Relaxed structures from a DFT study of Ta on W's site in free-standing monolayer 2H-WS2

They can include metastable forms and reference structures, such as a clean host or a free molecule. Learned potentials proposed many of the starting structures, and made any amorphous part.

A slab (S72TaW35, charge -1), relaxed in r2SCAN+rVV10:
108
Lattice="19.0199 0 0 -9.5099 16.4717 0 0 0 19" pbc="T T F"
S 3.173 1.831 7.94
S 6.342 1.829 7.938
S 9.511 1.829 7.938
S 12.679 1.829 7.939
S 15.848 1.831 7.941
S 0.001 1.864 7.922
S -1.588 4.585 7.937
S 1.588 4.585 7.936
S 4.755 4.577 7.938
S 7.925 4.575 7.938
S 11.095 4.575 7.938
S 14.265 4.577 7.938
S -3.169 7.324 7.936
S 0 7.324 7.937
S 3.169 7.324 7.937
S 6.339 7.321 7.938
S 9.51 7.321 7.938
S 12.68 7.321 7.938
S -4.751 10.064 7.936
S -1.583 10.066 7.937
S 1.584 10.066 7.937
S 4.752 10.065 7.937
S 7.924 10.065 7.938
S 11.096 10.065 7.938
S -6.332 12.804 7.937
S -3.166 12.809 7.937
S 0.001 12.809 7.937
S 3.167 12.809 7.937
S 6.333 12.804 7.937
S 9.511 12.809 7.94
S -7.894 15.538 7.922
S 7.896 15.54 7.922
S -4.744 15.553 7.936
S -1.581 15.554 7.937
S 1.583 15.554 7.937
S 4.746 15.554 7.937
Ta 0.002 -0.001 9.5
W 4.757 2.746 9.5
W 7.926 2.745 9.5
W 11.095 2.745 9.5
W 14.264 2.746 9.5
W -1.591 2.759 9.5
W 1.592 2.759 9.5
W -3.17 5.497 9.5
W 0 5.497 9.5
W 3.17 5.497 9.5
W 6.34 5.491 9.5
W 9.51 5.49 9.5
W 12.68 5.491 9.5
W -4.753 8.237 9.5
W -1.584 8.238 9.5
W 1.584 8.238 9.5
W 4.753 8.237 9.5
W 7.924 8.235 9.5
W 11.095 8.235 9.5
W -6.334 10.977 9.5
W -3.167 10.979 9.5
W 0 10.981 9.5
W 3.168 10.98 9.5
W 6.334 10.977 9.5
W 9.51 10.979 9.5
W -7.915 13.714 9.5
W -4.748 13.723 9.5
W -1.582 13.724 9.5
W 1.583 13.724 9.5
W 4.75 13.723 9.501
W 7.917 13.714 9.5
W -6.323 16.469 9.5
W -3.163 16.468 9.5
W 0.001 16.469 9.5
W 3.165 16.468 9.501
W 6.326 16.47 9.501
S 3.173 1.831 11.059
S 6.342 1.829 11.061
S 9.51 1.829 11.062
S 12.679 1.829 11.062
S 15.849 1.831 11.06
S 0.001 1.864 11.077
S -1.588 4.585 11.063
S 1.588 4.584 11.063
S 4.755 4.577 11.062
S 7.925 4.575 11.062
S 11.095 4.575 11.062
S 14.265 4.577 11.062
S -3.17 7.324 11.063
S 0 7.324 11.063
S 3.169 7.324 11.063
S 6.339 7.321 11.062
S 9.51 7.321 11.062
S 12.681 7.321 11.062
S -4.751 10.064 11.063
S -1.583 10.066 11.063
S 1.584 10.066 11.063
S 4.752 10.064 11.064
S 7.924 10.065 11.062
S 11.096 10.065 11.061
S -6.332 12.804 11.063
S -3.166 12.809 11.063
S 0.001 12.809 11.064
S 3.167 12.809 11.064
S 6.334 12.804 11.064
S 9.511 12.809 11.06
S -7.893 15.539 11.078
S 7.897 15.539 11.078
S -4.745 15.554 11.063
S -1.581 15.554 11.063
S 1.582 15.554 11.064
S 4.746 15.554 11.064

A slab (S72TaW35, charge -1), relaxed in HSE06:
108
Lattice="18.9535 0 0 -9.4768 16.4142 0 0 0 19" pbc="T T F"
S 3.162 1.825 7.947
S 6.32 1.823 7.944
S 9.477 1.823 7.942
S 12.634 1.823 7.941
S 15.793 1.826 7.944
S 0.001 1.861 7.926
S -1.582 4.57 7.941
S 1.583 4.569 7.942
S 4.739 4.561 7.944
S 7.897 4.559 7.943
S 11.056 4.56 7.942
S 14.215 4.562 7.942
S -3.158 7.299 7.941
S 0 7.299 7.942
S 3.159 7.298 7.942
S 6.317 7.295 7.943
S 9.477 7.295 7.943
S 12.636 7.296 7.942
S -4.735 10.029 7.941
S -1.578 10.031 7.941
S 1.579 10.031 7.941
S 4.735 10.029 7.941
S 7.896 10.029 7.943
S 11.058 10.03 7.943
S -6.31 12.759 7.942
S -3.155 12.764 7.942
S 0 12.765 7.941
S 3.156 12.764 7.94
S 6.311 12.759 7.94
S 9.478 12.764 7.945
S -7.864 15.484 7.927
S -4.728 15.5 7.942
S -1.576 15.5 7.942
S 1.576 15.5 7.94
S 4.729 15.5 7.94
S 7.866 15.484 7.925
Ta 0 0 9.5
W 3.176 -0.001 9.502
W 15.778 -0.001 9.498
W 4.741 2.737 9.502
W 7.899 2.735 9.501
W 11.056 2.735 9.499
W 14.213 2.737 9.499
W -1.587 2.75 9.5
W 1.588 2.75 9.501
W -3.16 5.479 9.499
W 0 5.478 9.501
W 3.16 5.478 9.501
W 6.318 5.472 9.501
W 9.477 5.471 9.5
W 12.635 5.472 9.499
W -4.737 8.208 9.5
W -1.579 8.21 9.5
W 1.579 8.21 9.5
W 4.737 8.208 9.5
W 7.897 8.206 9.5
W 11.057 8.206 9.5
W -6.312 10.938 9.5
W -3.156 10.941 9.5
W 0 10.943 9.5
W 3.156 10.942 9.499
W 6.312 10.938 9.499
W 9.477 10.94 9.5
W -7.888 13.664 9.501
W -4.732 13.675 9.501
W -1.576 13.676 9.5
W 1.578 13.676 9.499
W 4.733 13.675 9.498
W 7.889 13.664 9.499
W -3.152 16.411 9.501
W 0 16.412 9.499
W 3.153 16.411 9.498
S 3.162 1.825 11.056
S 6.321 1.823 11.058
S 9.478 1.823 11.057
S 12.634 1.823 11.056
S 15.792 1.825 11.053
S 0 1.86 11.074
S -1.583 4.569 11.058
S 1.582 4.569 11.06
S 4.739 4.561 11.058
S 7.898 4.56 11.058
S 11.057 4.559 11.057
S 14.215 4.561 11.056
S -3.158 7.299 11.058
S 0 7.299 11.059
S 3.159 7.299 11.059
S 6.317 7.296 11.058
S 9.477 7.295 11.057
S 12.636 7.295 11.057
S -4.735 10.029 11.059
S -1.578 10.031 11.058
S 1.579 10.032 11.058
S 4.735 10.03 11.058
S 7.896 10.03 11.057
S 11.058 10.029 11.057
S -6.31 12.759 11.059
S -3.155 12.764 11.058
S 0.001 12.765 11.058
S 3.156 12.765 11.057
S 6.311 12.759 11.057
S 9.477 12.764 11.055
S -7.865 15.484 11.075
S -4.728 15.5 11.06
S -1.575 15.5 11.059
S 1.577 15.5 11.057
S 4.729 15.5 11.057
S 7.865 15.484 11.073

A slab (S72TaW35, charge -2, net moment 1 μB), relaxed in r2SCAN+rVV10:
108
Lattice="19.0199 0 0 -9.5099 16.4717 0 0 0 19" pbc="T T F"
S 3.172 1.83 7.94
S 6.34 1.829 7.941
S 9.51 1.829 7.94
S 12.68 1.83 7.941
S 15.848 1.832 7.941
S 0.001 1.863 7.924
S -1.587 4.584 7.938
S 1.586 4.584 7.938
S 4.755 4.575 7.94
S 7.925 4.575 7.94
S 11.094 4.576 7.94
S 14.265 4.576 7.941
S -3.171 7.324 7.939
S -0.001 7.323 7.939
S 3.17 7.324 7.939
S 6.339 7.321 7.94
S 9.509 7.32 7.94
S 12.68 7.321 7.94
S -4.753 10.064 7.939
S -1.584 10.066 7.939
S 1.584 10.066 7.94
S 4.752 10.064 7.939
S 7.924 10.067 7.941
S 11.094 10.066 7.941
S -6.334 12.805 7.939
S -3.168 12.809 7.94
S 0.001 12.809 7.94
S 3.168 12.81 7.94
S 6.333 12.806 7.939
S 9.509 12.81 7.941
S -7.895 15.539 7.924
S 7.896 15.541 7.925
S -4.745 15.552 7.938
S -1.581 15.554 7.939
S 1.582 15.556 7.939
S 4.747 15.555 7.939
Ta 0.001 0 9.5
W 3.186 0 9.499
W 9.51 -0.001 9.5
W 15.835 0.001 9.501
W 4.754 2.744 9.499
W 7.926 2.744 9.499
W 11.093 2.745 9.499
W 14.266 2.745 9.5
W -1.593 2.758 9.499
W 1.594 2.757 9.499
W -3.169 5.496 9.499
W 0 5.495 9.499
W 3.169 5.496 9.499
W 6.34 5.492 9.499
W 9.51 5.49 9.499
W 12.679 5.492 9.499
W -4.755 8.236 9.499
W -1.585 8.237 9.499
W 1.584 8.237 9.499
W 4.754 8.236 9.499
W 7.923 8.236 9.5
W 11.095 8.235 9.5
W -6.335 10.978 9.5
W -3.169 10.979 9.499
W 0 10.98 9.5
W 3.168 10.981 9.5
W 6.334 10.98 9.5
W 9.509 10.982 9.5
W -7.918 13.713 9.5
W -4.75 13.722 9.5
W -1.584 13.724 9.5
W 1.584 13.725 9.5
W 4.75 13.725 9.5
W 7.918 13.714 9.5
W -3.165 16.467 9.499
W 3.166 16.468 9.5
S 3.172 1.83 11.058
S 6.34 1.829 11.058
S 9.509 1.829 11.059
S 12.679 1.831 11.059
S 15.848 1.832 11.059
S 0.001 1.863 11.075
S -1.587 4.584 11.061
S 1.587 4.583 11.06
S 4.755 4.575 11.058
S 7.925 4.575 11.058
S 11.094 4.576 11.059
S 14.265 4.576 11.058
S -3.171 7.324 11.06
S 0 7.322 11.06
S 3.17 7.323 11.06
S 6.339 7.321 11.059
S 9.509 7.32 11.059
S 12.68 7.321 11.059
S -4.753 10.064 11.06
S -1.584 10.066 11.06
S 1.584 10.066 11.06
S 4.752 10.063 11.06
S 7.923 10.066 11.059
S 11.094 10.066 11.058
S -6.334 12.805 11.061
S -3.168 12.809 11.06
S 0.001 12.809 11.06
S 3.168 12.81 11.06
S 6.333 12.806 11.061
S 9.509 12.809 11.059
S -7.894 15.54 11.075
S 7.898 15.541 11.076
S -4.746 15.553 11.061
S -1.581 15.554 11.06
S 1.582 15.556 11.061
S 4.746 15.555 11.062

A slab (S72TaW35, charge +1), relaxed in rev-vdW-DF2:
108
Lattice="19.0394 0 0 -9.5197 16.4886 0 0 0 19" pbc="T T F"
S 3.181 1.84 7.923
S 6.356 1.83 7.921
S 9.517 1.83 7.922
S 12.691 1.836 7.924
S 15.876 1.827 7.936
S -0.007 1.868 7.92
S -1.59 4.609 7.915
S 1.596 4.592 7.923
S 4.759 4.581 7.924
S 7.935 4.584 7.922
S 11.109 4.579 7.924
S 14.274 4.579 7.924
S -3.171 7.332 7.923
S -0.001 7.334 7.922
S 3.175 7.338 7.919
S 6.35 7.327 7.924
S 9.517 7.325 7.923
S 12.692 7.332 7.922
S -4.758 10.072 7.922
S -1.585 10.081 7.921
S 1.589 10.076 7.922
S 4.753 10.071 7.921
S 7.932 10.077 7.926
S 11.112 10.069 7.923
S -6.339 12.819 7.929
S -3.164 12.819 7.92
S -0.003 12.821 7.921
S 3.168 12.823 7.923
S 6.342 12.811 7.927
S 9.517 12.812 7.925
S -7.893 15.549 7.903
S -4.752 15.568 7.927
S -1.582 15.573 7.921
S 1.585 15.569 7.925
S 4.734 15.56 7.918
S 7.898 15.559 7.922
W 3.185 0.016 9.499
W 12.687 0.006 9.5
W 4.772 2.745 9.498
W 11.1 2.744 9.5
W 14.287 2.743 9.5
W -1.587 2.801 9.499
W 1.589 2.756 9.498
W 7.935 2.755 9.499
W 0.005 5.502 9.498
W 3.177 5.515 9.499
W 6.345 5.494 9.499
W 9.524 5.494 9.5
W 12.693 5.504 9.5
W 15.858 5.499 9.499
W -4.756 8.243 9.499
W 1.585 8.245 9.499
W 4.763 8.243 9.5
W 7.934 8.247 9.5
W 11.102 8.239 9.5
W -1.585 8.255 9.499
W -6.341 10.989 9.5
W -3.174 10.989 9.499
W 0.004 10.99 9.499
W 3.172 10.994 9.5
W 6.332 10.979 9.501
W 9.529 10.983 9.501
W -4.742 13.73 9.5
W -1.584 13.743 9.5
W 1.578 13.734 9.5
W 4.757 13.733 9.501
W 7.928 13.734 9.502
W 11.098 13.721 9.501
Ta -9.481 16.467 9.5
W -3.168 16.485 9.499
W 0.003 16.486 9.5
W 6.302 16.462 9.501
S 3.181 1.841 11.074
S 6.355 1.831 11.076
S 9.516 1.83 11.077
S 12.69 1.837 11.076
S 15.876 1.827 11.064
S -0.007 1.869 11.078
S -1.59 4.61 11.082
S 1.596 4.592 11.074
S 4.759 4.581 11.073
S 7.934 4.584 11.077
S 11.109 4.579 11.075
S 14.275 4.58 11.075
S -3.171 7.332 11.075
S -0.001 7.334 11.076
S 3.174 7.337 11.079
S 6.35 7.326 11.076
S 9.517 7.324 11.078
S 12.693 7.332 11.077
S -4.757 10.072 11.078
S -1.585 10.081 11.078
S 1.588 10.075 11.077
S 4.752 10.07 11.08
S 7.932 10.076 11.076
S 11.113 10.069 11.078
S -6.339 12.819 11.072
S -3.164 12.819 11.079
S -0.003 12.82 11.078
S 3.167 12.823 11.078
S 6.341 12.811 11.076
S 9.518 12.812 11.078
S -7.893 15.55 11.097
S -4.751 15.569 11.071
S -1.582 15.573 11.077
S 1.584 15.569 11.076
S 4.733 15.561 11.084
S 7.899 15.56 11.08

A slab (S72TaW35, net moment 1 μB), relaxed in rev-vdW-DF2:
108
Lattice="19.0394 0 0 -9.5197 16.4886 0 0 0 19" pbc="T T F"
S 3.179 1.836 7.926
S 6.352 1.831 7.926
S 9.518 1.831 7.926
S 12.691 1.834 7.926
S 15.871 1.829 7.934
S -0.004 1.867 7.917
S -1.589 4.602 7.92
S 1.593 4.59 7.925
S 4.76 4.582 7.927
S 7.934 4.582 7.926
S 11.108 4.579 7.927
S 14.277 4.581 7.926
S -3.172 7.332 7.926
S 0 7.333 7.925
S 3.174 7.334 7.923
S 6.348 7.327 7.926
S 9.519 7.327 7.926
S 12.694 7.33 7.926
S -4.757 10.074 7.925
S -1.585 10.079 7.925
S 1.587 10.076 7.925
S 4.755 10.073 7.923
S 7.932 10.075 7.927
S 11.11 10.072 7.925
S -6.339 12.818 7.927
S -3.167 12.821 7.924
S -0.001 12.822 7.925
S 3.169 12.822 7.925
S 6.341 12.814 7.925
S 9.518 12.817 7.926
S -7.896 15.551 7.904
S -4.75 15.57 7.927
S -1.583 15.571 7.925
S 1.584 15.57 7.926
S 4.74 15.564 7.92
S 7.901 15.558 7.916
W 3.186 0.006 9.501
W 12.688 0.001 9.502
W 4.766 2.747 9.501
W 11.103 2.746 9.502
W 14.282 2.747 9.501
W -1.588 2.786 9.501
W 1.593 2.759 9.501
W 7.935 2.75 9.502
W -3.177 5.5 9.502
W 0.002 5.502 9.501
W 3.175 5.508 9.501
W 6.346 5.496 9.502
W 9.521 5.495 9.502
W 12.694 5.5 9.502
W -4.758 8.244 9.502
W 1.587 8.246 9.502
W 4.76 8.244 9.502
W 7.933 8.244 9.502
W 11.105 8.242 9.502
W -1.585 8.251 9.502
W -6.341 10.988 9.502
W -3.171 10.991 9.502
W 0.002 10.992 9.502
W 3.172 10.992 9.502
W 6.337 10.985 9.501
W 9.524 10.987 9.501
W -4.749 13.734 9.501
W -1.584 13.74 9.502
W 1.582 13.736 9.502
W 4.756 13.736 9.501
W 7.927 13.729 9.5
W 11.107 13.725 9.5
Ta -9.497 16.475 9.5
W -3.167 16.486 9.502
W 0.001 16.487 9.502
W 6.314 16.471 9.5
S 3.178 1.836 11.075
S 6.351 1.831 11.078
S 9.518 1.831 11.078
S 12.692 1.834 11.077
S 15.871 1.829 11.068
S -0.004 1.866 11.084
S -1.589 4.601 11.083
S 1.593 4.59 11.077
S 4.76 4.581 11.076
S 7.934 4.582 11.078
S 11.108 4.579 11.077
S 14.278 4.58 11.077
S -3.172 7.332 11.078
S 0 7.333 11.078
S 3.174 7.334 11.08
S 6.348 7.328 11.077
S 9.519 7.327 11.078
S 12.693 7.33 11.078
S -4.757 10.074 11.079
S -1.585 10.079 11.079
S 1.587 10.076 11.078
S 4.755 10.073 11.08
S 7.932 10.076 11.076
S 11.11 10.073 11.078
S -6.34 12.818 11.075
S -3.168 12.821 11.08
S -0.001 12.822 11.079
S 3.17 12.822 11.078
S 6.341 12.814 11.077
S 9.518 12.818 11.075
S -7.897 15.551 11.096
S -4.751 15.57 11.075
S -1.583 15.571 11.079
S 1.584 15.57 11.077
S 4.741 15.564 11.083
S 7.902 15.558 11.084

A slab (S72TaW35, charge -1), relaxed in rev-vdW-DF2:
108
Lattice="19.0394 0 0 -9.5197 16.4886 0 0 0 19" pbc="T T F"
S 3.174 1.832 7.928
S 6.348 1.831 7.926
S 9.52 1.831 7.925
S 12.693 1.831 7.926
S 15.866 1.832 7.929
S 0.001 1.866 7.91
S -1.589 4.59 7.924
S 1.589 4.59 7.923
S 4.759 4.581 7.925
S 7.933 4.58 7.926
S 11.107 4.58 7.926
S 14.28 4.581 7.926
S -3.173 7.332 7.924
S 0 7.333 7.924
S 3.172 7.332 7.924
S 6.345 7.329 7.925
S 9.519 7.329 7.926
S 12.694 7.329 7.925
S -4.756 10.075 7.924
S -1.585 10.077 7.924
S 1.586 10.077 7.924
S 4.756 10.076 7.924
S 7.932 10.077 7.926
S 11.107 10.077 7.926
S -6.338 12.817 7.924
S -3.169 12.822 7.924
S 0.001 12.823 7.924
S 3.17 12.823 7.925
S 6.339 12.818 7.924
S 9.52 12.824 7.928
S -7.902 15.555 7.91
S -4.749 15.569 7.923
S -1.583 15.57 7.924
S 1.584 15.57 7.925
S 4.751 15.57 7.924
S 7.904 15.556 7.911
Ta 0.001 0 9.5
W 4.761 2.748 9.5
W 7.934 2.747 9.5
W 11.106 2.747 9.5
W 14.28 2.748 9.5
W -1.591 2.763 9.5
W 1.592 2.763 9.5
W -3.173 5.503 9.5
W 0 5.504 9.5
W 3.173 5.503 9.5
W 6.346 5.497 9.5
W 9.52 5.496 9.5
W 12.693 5.497 9.5
W -4.758 8.245 9.5
W -1.586 8.248 9.5
W 1.586 8.248 9.5
W 4.757 8.246 9.5
W 7.932 8.245 9.5
W 11.107 8.244 9.5
W -6.34 10.989 9.5
W -3.17 10.991 9.5
W 0 10.992 9.5
W 3.17 10.991 9.5
W 6.34 10.989 9.5
W 9.52 10.992 9.5
W -7.922 13.729 9.5
W -4.753 13.736 9.5
W -1.583 13.738 9.5
W 1.584 13.738 9.5
W 4.754 13.737 9.501
W 7.924 13.729 9.5
W -6.33 16.485 9.5
W -3.166 16.485 9.5
W 0 16.486 9.5
W 3.168 16.485 9.501
W 6.332 16.485 9.501
S 3.174 1.832 11.071
S 6.347 1.831 11.074
S 9.52 1.831 11.075
S 12.693 1.831 11.075
S 15.867 1.833 11.072
S 0.001 1.866 11.089
S -1.589 4.59 11.076
S 1.589 4.59 11.076
S 4.759 4.581 11.074
S 7.933 4.58 11.074
S 11.106 4.58 11.074
S 14.28 4.581 11.074
S -3.173 7.332 11.076
S 0 7.332 11.076
S 3.172 7.332 11.076
S 6.345 7.329 11.074
S 9.519 7.329 11.074
S 12.694 7.329 11.074
S -4.756 10.075 11.076
S -1.585 10.077 11.076
S 1.585 10.077 11.076
S 4.756 10.075 11.076
S 7.932 10.077 11.074
S 11.107 10.076 11.074
S -6.339 12.817 11.076
S -3.169 12.822 11.076
S 0.001 12.823 11.077
S 3.17 12.822 11.076
S 6.34 12.818 11.077
S 9.521 12.824 11.072
S -7.902 15.555 11.089
S -4.75 15.57 11.076
S -1.583 15.57 11.076
S 1.584 15.57 11.076
S 4.751 15.57 11.077
S 7.905 15.556 11.09
